Relaxed structures from a DFT study of MoO2Cl2 adsorbed on hydroxylated bixbyite In2O3(111), with 3.4 bridging OH per nm²

They can include metastable forms and reference structures, such as a clean host or a free molecule. Learned potentials proposed many of the starting structures, and made any amorphous part.

A slab (Cl2H12In48MoO80), relaxed in r2SCAN+rVV10 with the first 49 atoms held:
143
Lattice="14.3236 0 0 -7.1618 12.4046 0 0 0 32" pbc="T T F"
H 4.276 0.312 5.001
H 11.913 3.546 5
H 5.291 8.563 5
H 0.086 6.326 5.257
H -1.729 9.163 5.256
H 1.632 9.319 5.257
O 4.125 0.157 5.938
O 12.12 3.493 5.937
O 5.232 8.755 5.94
O -0.043 6.332 6.211
O 1.694 9.202 6.211
O -1.659 9.272 6.21
O 3.449 5.996 6.622
O -3.696 6.417 6.621
O 0.241 12.394 6.621
O 8.838 3.029 6.812
O 5.363 3.233 6.812
O 7.277 6.14 6.812
O 10.528 0.131 6.859
O 2.008 3.218 6.858
O 8.942 9.053 6.859
In -1.904 5.331 7.169
In 3.492 8.091 7.17
In -1.595 11.385 7.169
In 3.666 1.933 7.328
In 7.031 1.986 7.265
In 10.812 2.209 7.328
In 9.084 5.096 7.264
In 5.364 5.319 7.264
In 7 8.26 7.328
In -0.003 8.269 7.389
In 1.7 5.216 7.525
In -3.497 8.32 7.525
In 1.79 11.269 7.525
In 0.347 2.245 7.673
In -5.394 10.978 7.673
In 5.04 11.583 7.672
O 1.87 0.644 7.817
O 12.826 1.298 7.816
O 6.782 10.46 7.818
O -0.257 4.351 8.133
O 3.517 10.007 8.134
O -3.268 10.448 8.133
O 5.279 0.783 8.196
O 11.002 4.181 8.196
O 5.197 7.437 8.195
O -1.653 7.294 8.305
O 1.667 7.327 8.305
O -0.021 10.185 8.306
O 7.332 2.229 9.335
O 5.468 4.939 9.319
O 8.72 5.183 9.334
O 10.547 1.828 9.54
O 3.475 2.352 9.512
O 7.458 8.207 9.519
O 1.94 4.884 9.68
O -3.901 8.272 9.691
O 1.947 11.648 9.72
O 0.293 2.028 9.831
O -5.544 11.134 9.844
O 5.255 11.648 9.848
In 2.051 0.875 10.119
In 12.548 1.348 10.144
In 5.4 1.316 10.185
In 10.499 4.027 10.205
In 5.574 7.07 10.204
In 6.893 10.181 10.155
In 0.005 4.149 10.302
In -3.562 10.32 10.316
In 3.564 10.33 10.34
In 7.166 4.119 10.371
In 3.816 4.236 10.445
In 8.774 1.188 10.523
In 1.788 6.941 10.463
In 8.908 6.971 10.459
In -2.059 7.373 10.457
In 0.259 10.485 10.484
O -0.284 6.247 10.764
O 1.88 9.04 10.822
O -1.605 9.533 10.804
O -1.923 3.383 10.931
O 5.203 9.051 10.929
O -3.27 12.391 10.937
O 6.853 0.093 11.129
O 10.829 5.901 11.118
O 3.769 6.41 11.088
O 5.577 3.057 11.357
O 8.896 3.256 11.393
O 7.007 6.023 11.376
O 12.685 0.947 12.281
O 1.598 1.018 12.251
O 7.235 10.475 12.283
O 0.276 3.954 12.474
O 3.321 4.083 12.454
O 9.045 7.479 12.453
O -3.827 10.205 12.513
O 3.603 10.671 12.536
O 9.138 0.751 12.617
O -1.875 7.562 12.73
O 1.498 6.982 12.781
O 0.3 10.309 12.794
In -0.327 6.037 12.961
In 2.093 9.076 13.042
In -1.755 9.601 13.026
In -3.841 12.377 13.025
In -1.661 3.078 13.088
In 5.399 9.4 13.097
In 7.232 0.124 13.242
In -7.148 12.395 13.189
In 3.52 6.061 13.309
In 10.666 6.322 13.322
In 10.982 0.192 13.434
In 5.198 3.201 13.429
In 1.883 2.968 13.478
In 8.983 2.97 13.485
In 7.292 6.292 13.456
In 8.779 9.278 13.463
O 3.878 8.09 13.639
O 7.03 2.196 13.807
O -1.981 5.053 13.783
O -1.938 11.735 13.776
O 8.97 5.047 13.878
O 5.482 5.242 13.879
O 3.649 1.829 14.002
O 10.927 2.281 13.98
O 6.953 8.304 14.036
O 5.584 11.425 14.344
O 0.042 1.94 14.387
O -5.47 11.432 14.38
O 2.186 4.799 14.677
O -4.119 8.081 14.658
H -1.843 11.774 14.74
O 1.752 9.257 15.187
H -0.109 1.95 15.339
H 5.516 11.339 15.302
H -5.403 11.585 15.328
O 0.146 12.014 15.358
H 2.235 4.854 15.635
H -3.872 8.159 15.583
Cl -1.225 9.307 15.66
Cl 3.01 11.924 15.932
Mo 0.92 10.56 16.038
O 0.882 10.41 17.717

A slab (Cl2H12In48MoO80), relaxed in r2SCAN+rVV10 with the first 49 atoms held:
143
Lattice="14.3236 0 0 -7.1618 12.4046 0 0 0 32" pbc="T T F"
H 4.276 0.312 5.001
H 11.913 3.546 5
H 5.291 8.563 5
H 0.086 6.326 5.257
H -1.729 9.163 5.256
H 1.632 9.319 5.257
O 4.125 0.157 5.938
O 12.12 3.493 5.937
O 5.232 8.755 5.94
O -0.043 6.332 6.211
O 1.694 9.202 6.211
O -1.659 9.272 6.21
O 3.449 5.996 6.622
O -3.696 6.417 6.621
O 0.241 12.394 6.621
O 8.838 3.029 6.812
O 5.363 3.233 6.812
O 7.277 6.14 6.812
O 10.528 0.131 6.859
O 2.008 3.218 6.858
O 8.942 9.053 6.859
In -1.904 5.331 7.169
In 3.492 8.091 7.17
In -1.595 11.385 7.169
In 3.666 1.933 7.328
In 7.031 1.986 7.265
In 10.812 2.209 7.328
In 9.084 5.096 7.264
In 5.364 5.319 7.264
In 7 8.26 7.328
In -0.003 8.269 7.389
In 1.7 5.216 7.525
In -3.497 8.32 7.525
In 1.79 11.269 7.525
In 0.347 2.245 7.673
In -5.394 10.978 7.673
In 5.04 11.583 7.672
O 1.87 0.644 7.817
O 12.826 1.298 7.816
O 6.782 10.46 7.818
O -0.257 4.351 8.133
O 3.517 10.007 8.134
O -3.268 10.448 8.133
O 5.279 0.783 8.196
O 11.002 4.181 8.196
O 5.197 7.437 8.195
O -1.653 7.294 8.305
O 1.667 7.327 8.305
O -0.021 10.185 8.306
O 7.327 2.247 9.325
O 5.457 4.941 9.322
O 8.72 5.185 9.335
O 10.551 1.828 9.547
O 3.475 2.353 9.524
O 7.448 8.215 9.529
O 1.946 4.894 9.682
O -3.914 8.268 9.686
O 1.958 11.647 9.712
O 0.311 2.031 9.836
O -5.557 11.14 9.851
O 5.25 11.649 9.851
In 12.567 1.359 10.118
In 2.064 0.869 10.168
In 5.387 1.32 10.184
In 10.498 4.03 10.207
In 5.571 7.07 10.205
In 6.887 10.189 10.176
In 0.014 4.154 10.304
In -3.578 10.325 10.317
In 3.563 10.312 10.324
In 7.163 4.122 10.366
In 8.76 1.186 10.502
In 3.816 4.24 10.455
In 1.789 6.947 10.468
In 8.9 6.975 10.464
In -2.067 7.372 10.454
In 0.261 10.473 10.459
O -0.284 6.25 10.764
O 1.897 9.033 10.819
O -1.618 9.522 10.759
O -1.92 3.389 10.927
O 5.197 9.045 10.944
O -3.256 12.385 10.96
O 6.867 0.103 11.072
O 10.818 5.904 11.126
O 3.769 6.426 11.113
O 5.595 3.054 11.375
O 8.892 3.243 11.39
O 6.997 6.016 11.375
O 12.75 0.967 12.248
O 1.659 0.989 12.307
O 7.183 10.489 12.324
O 0.288 3.957 12.476
O 3.323 4.101 12.458
O 9.01 7.468 12.466
O -3.873 10.188 12.494
O 3.608 10.683 12.522
O 9.095 0.745 12.628
O -1.884 7.57 12.728
O 0.313 10.303 12.695
O 1.482 7.003 12.8
In -0.339 6.045 12.958
In -1.78 9.626 12.965
In -1.642 3.086 13.085
In 2.039 9.116 13.068
In 5.367 9.395 13.107
In -3.706 12.339 13.12
In 7.168 0.077 13.19
In -7.112 12.398 13.234
In 11.015 0.232 13.258
In 3.495 6.085 13.323
In 10.654 6.33 13.329
In 5.203 3.226 13.439
In 1.905 2.949 13.47
In 8.964 2.954 13.477
In 7.289 6.294 13.455
In 8.768 9.276 13.484
O 3.802 8.141 13.716
O -1.989 5.05 13.779
O -1.827 11.607 13.813
O 7.016 2.178 13.889
O 8.96 5.027 13.868
O 5.467 5.271 13.888
O 3.687 1.851 14.008
O 10.928 2.248 13.957
O 6.921 8.306 14.036
O 0.042 1.95 14.395
O -5.466 11.405 14.407
O 5.47 11.541 14.391
O 2.188 4.793 14.68
O -4.201 8.013 14.7
H -0.093 1.966 15.349
O -1.56 9.372 15.256
H -3.604 8.302 15.397
H -5.314 11.529 15.352
H 5.469 11.472 15.352
Cl 1.416 9.749 15.514
O 0.197 12.343 15.471
H 6.988 0.837 15.576
H 2.247 4.837 15.638
Mo -0.976 10.828 16.011
Cl -2.822 12.101 16.595
O -0.635 10.4 17.59

A slab (Cl2H12In48MoO80), relaxed in r2SCAN+rVV10 with the first 49 atoms held:
143
Lattice="14.3236 0 0 -7.1618 12.4046 0 0 0 32" pbc="T T F"
H 4.276 0.312 5.001
H 11.913 3.546 5
H 5.291 8.563 5
H 0.086 6.326 5.257
H -1.729 9.163 5.256
H 1.632 9.319 5.257
O 4.125 0.157 5.938
O 12.12 3.493 5.937
O 5.232 8.755 5.94
O -0.043 6.332 6.211
O 1.694 9.202 6.211
O -1.659 9.272 6.21
O 3.449 5.996 6.622
O -3.696 6.417 6.621
O 0.241 12.394 6.621
O 8.838 3.029 6.812
O 5.363 3.233 6.812
O 7.277 6.14 6.812
O 10.528 0.131 6.859
O 2.008 3.218 6.858
O 8.942 9.053 6.859
In -1.904 5.331 7.169
In 3.492 8.091 7.17
In -1.595 11.385 7.169
In 3.666 1.933 7.328
In 7.031 1.986 7.265
In 10.812 2.209 7.328
In 9.084 5.096 7.264
In 5.364 5.319 7.264
In 7 8.26 7.328
In -0.003 8.269 7.389
In 1.7 5.216 7.525
In -3.497 8.32 7.525
In 1.79 11.269 7.525
In 0.347 2.245 7.673
In -5.394 10.978 7.673
In 5.04 11.583 7.672
O 1.87 0.644 7.817
O 12.826 1.298 7.816
O 6.782 10.46 7.818
O -0.257 4.351 8.133
O 3.517 10.007 8.134
O -3.268 10.448 8.133
O 5.279 0.783 8.196
O 11.002 4.181 8.196
O 5.197 7.437 8.195
O -1.653 7.294 8.305
O 1.667 7.327 8.305
O -0.021 10.185 8.306
O 7.291 2.26 9.327
O 5.43 4.951 9.33
O 8.701 5.202 9.317
O 10.55 1.842 9.516
O 3.488 2.344 9.537
O 7.447 8.224 9.515
O 1.938 4.882 9.685
O -3.905 8.283 9.696
O 1.95 11.644 9.685
O 0.291 2.018 9.842
O 5.267 11.649 9.849
O -5.525 11.125 9.861
In 2.055 0.869 10.147
In 5.412 1.309 10.211
In 12.538 1.344 10.17
In 10.484 4.033 10.203
In 5.55 7.083 10.209
In 6.902 10.187 10.179
In -0.002 4.134 10.313
In -3.532 10.317 10.329
In 3.57 10.337 10.314
In 8.756 1.206 10.426
In 7.149 4.153 10.365
In 0.242 10.474 10.436
In 3.801 4.235 10.464
In 1.764 6.94 10.458
In 8.892 6.986 10.454
In -2.074 7.353 10.457
O -0.285 6.23 10.762
O 1.878 9.04 10.795
O -1.6 9.506 10.821
O -1.941 3.377 10.945
O -3.256 12.376 10.939
O 5.2 9.05 10.956
O 6.88 0.054 11.108
O 10.783 5.902 11.111
O 3.739 6.445 11.129
O 5.598 3.07 11.399
O 8.855 3.312 11.376
O 6.994 6.053 11.363
O 12.663 0.947 12.321
O 1.643 1.01 12.289
O 7.228 10.497 12.31
O 9.192 0.885 12.431
O 9.012 7.524 12.447
O 0.261 3.942 12.492
O 3.305 4.101 12.474
O 3.599 10.686 12.471
O -3.709 10.232 12.61
O -1.921 7.497 12.676
O 1.449 7.022 12.818
O 0.301 10.239 12.753
In -0.366 6.015 12.968
In 2.077 9.14 12.986
In -3.732 12.35 13.047
In -1.7 3.047 13.116
In 5.364 9.432 13.114
In -1.722 9.519 13.087
In 0.012 0.002 13.22
In 0.316 12.348 13.22
In 3.445 6.124 13.331
In 10.624 6.31 13.325
In 5.188 3.357 13.441
In 7.287 6.355 13.439
In 10.876 0.177 13.473
In 1.881 2.947 13.482
In 8.958 2.939 13.451
In 8.796 9.3 13.526
O -2.026 5.019 13.779
O 8.903 5.022 13.836
O 5.437 5.39 13.826
O 3.755 8.198 13.778
O 6.967 1.992 13.893
O 3.721 1.812 13.975
O 6.915 8.348 14.044
O -1.711 12.191 13.992
O 10.881 2.258 14.052
O 0.063 1.932 14.413
O -5.473 11.421 14.372
O 5.48 11.454 14.395
O 1.974 11.791 14.609
O 2.185 4.784 14.692
O -4.242 7.973 14.713
H -3.576 8.288 15.338
H 5.544 11.313 15.347
H -5.241 11.595 15.297
Mo 5.531 1.113 15.445
H -0.043 1.927 15.371
Cl -1.312 9.212 15.448
H 1.784 11.905 15.547
H 2.324 4.78 15.644
O 5.38 2.82 15.739
O 6.831 0.565 16.371
Cl 3.77 0.169 16.665

A slab (Cl2H12In48MoO80), relaxed in r2SCAN+rVV10 with the first 49 atoms held:
143
Lattice="14.3236 0 0 -7.1618 12.4046 0 0 0 32" pbc="T T F"
H 4.276 0.312 5.001
H 11.913 3.546 5
H 5.291 8.563 5
H 0.086 6.326 5.257
H -1.729 9.163 5.256
H 1.632 9.319 5.257
O 4.125 0.157 5.938
O 12.12 3.493 5.937
O 5.232 8.755 5.94
O -0.043 6.332 6.211
O 1.694 9.202 6.211
O -1.659 9.272 6.21
O 3.449 5.996 6.622
O -3.696 6.417 6.621
O 0.241 12.394 6.621
O 8.838 3.029 6.812
O 5.363 3.233 6.812
O 7.277 6.14 6.812
O 10.528 0.131 6.859
O 2.008 3.218 6.858
O 8.942 9.053 6.859
In -1.904 5.331 7.169
In 3.492 8.091 7.17
In -1.595 11.385 7.169
In 3.666 1.933 7.328
In 7.031 1.986 7.265
In 10.812 2.209 7.328
In 9.084 5.096 7.264
In 5.364 5.319 7.264
In 7 8.26 7.328
In -0.003 8.269 7.389
In 1.7 5.216 7.525
In -3.497 8.32 7.525
In 1.79 11.269 7.525
In 0.347 2.245 7.673
In -5.394 10.978 7.673
In 5.04 11.583 7.672
O 1.87 0.644 7.817
O 12.826 1.298 7.816
O 6.782 10.46 7.818
O -0.257 4.351 8.133
O 3.517 10.007 8.134
O -3.268 10.448 8.133
O 5.279 0.783 8.196
O 11.002 4.181 8.196
O 5.197 7.437 8.195
O -1.653 7.294 8.305
O 1.667 7.327 8.305
O -0.021 10.185 8.306
O 7.303 2.247 9.327
O 5.451 4.957 9.331
O 8.713 5.224 9.323
O 10.553 1.835 9.51
O 3.478 2.337 9.529
O 7.453 8.22 9.529
O 1.946 4.881 9.685
O -3.901 8.285 9.704
O 1.942 11.648 9.686
O 0.291 2.015 9.842
O 5.254 11.647 9.843
O -5.542 11.131 9.856
In 2.056 0.869 10.169
In 5.41 1.293 10.208
In 12.536 1.343 10.162
In 10.5 4.035 10.193
In 5.566 7.073 10.208
In 6.881 10.188 10.155
In 0.003 4.132 10.307
In -3.56 10.33 10.331
In 3.56 10.337 10.31
In 8.758 1.205 10.444
In 7.163 4.146 10.364
In 3.817 4.222 10.463
In 1.783 6.929 10.455
In 8.904 6.994 10.486
In -2.06 7.378 10.461
In 0.255 10.496 10.458
O -0.289 6.239 10.761
O 1.874 9.031 10.778
O -1.601 9.524 10.802
O -1.934 3.378 10.943
O 5.181 9.042 10.931
O -3.257 12.38 10.981
O 10.822 5.908 11.11
O 3.762 6.43 11.133
O 6.855 0.056 11.158
O 8.888 3.317 11.349
O 5.587 3.063 11.357
O 7.021 6.055 11.383
O 12.642 0.934 12.303
O 1.633 0.989 12.301
O 7.173 10.498 12.283
O 9.174 0.843 12.43
O 0.275 3.934 12.473
O 3.325 4.08 12.467
O 9.094 7.524 12.502
O 3.588 10.662 12.482
O -3.803 10.215 12.569
O 1.471 6.991 12.8
O -1.898 7.548 12.759
O 0.348 10.248 12.791
In -0.345 6.007 12.947
In 2.08 9.099 12.96
In -1.729 9.622 13.003
In -1.68 3.028 13.107
In 5.328 9.413 13.09
In -3.726 12.345 13.122
In 14.305 0.007 13.213
In 7.389 0.042 13.313
In 3.49 6.062 13.332
In 10.665 6.249 13.288
In 8.988 2.947 13.422
In 5.237 3.178 13.434
In 8.699 9.343 13.442
In 10.847 0.168 13.471
In 1.894 2.935 13.463
In 7.285 6.29 13.467
O 7.069 2.145 13.783
O -1.989 5.011 13.776
O 8.952 5.028 13.83
O 3.755 8.148 13.772
O 5.468 5.243 13.879
O 3.688 1.827 14.006
O 10.897 2.257 14.038
O 6.879 8.301 13.97
O -1.737 11.684 13.993
O -5.565 11.401 14.348
O 0.026 1.947 14.397
O 5.453 11.448 14.389
O 2.165 4.784 14.684
O 1.933 11.897 14.683
O -1.579 9.496 15.159
Cl -4.274 7.978 15.291
H 5.527 11.319 15.341
H -5.283 11.486 15.273
H -0.103 1.945 15.352
H 2.285 4.782 15.638
H 1.833 12.126 15.613
H -1.89 8.734 15.667
Mo -1.947 11.264 16.058
O -3.605 11.611 16.166
Cl 6.448 0.753 16.484
O -1.573 10.461 17.5
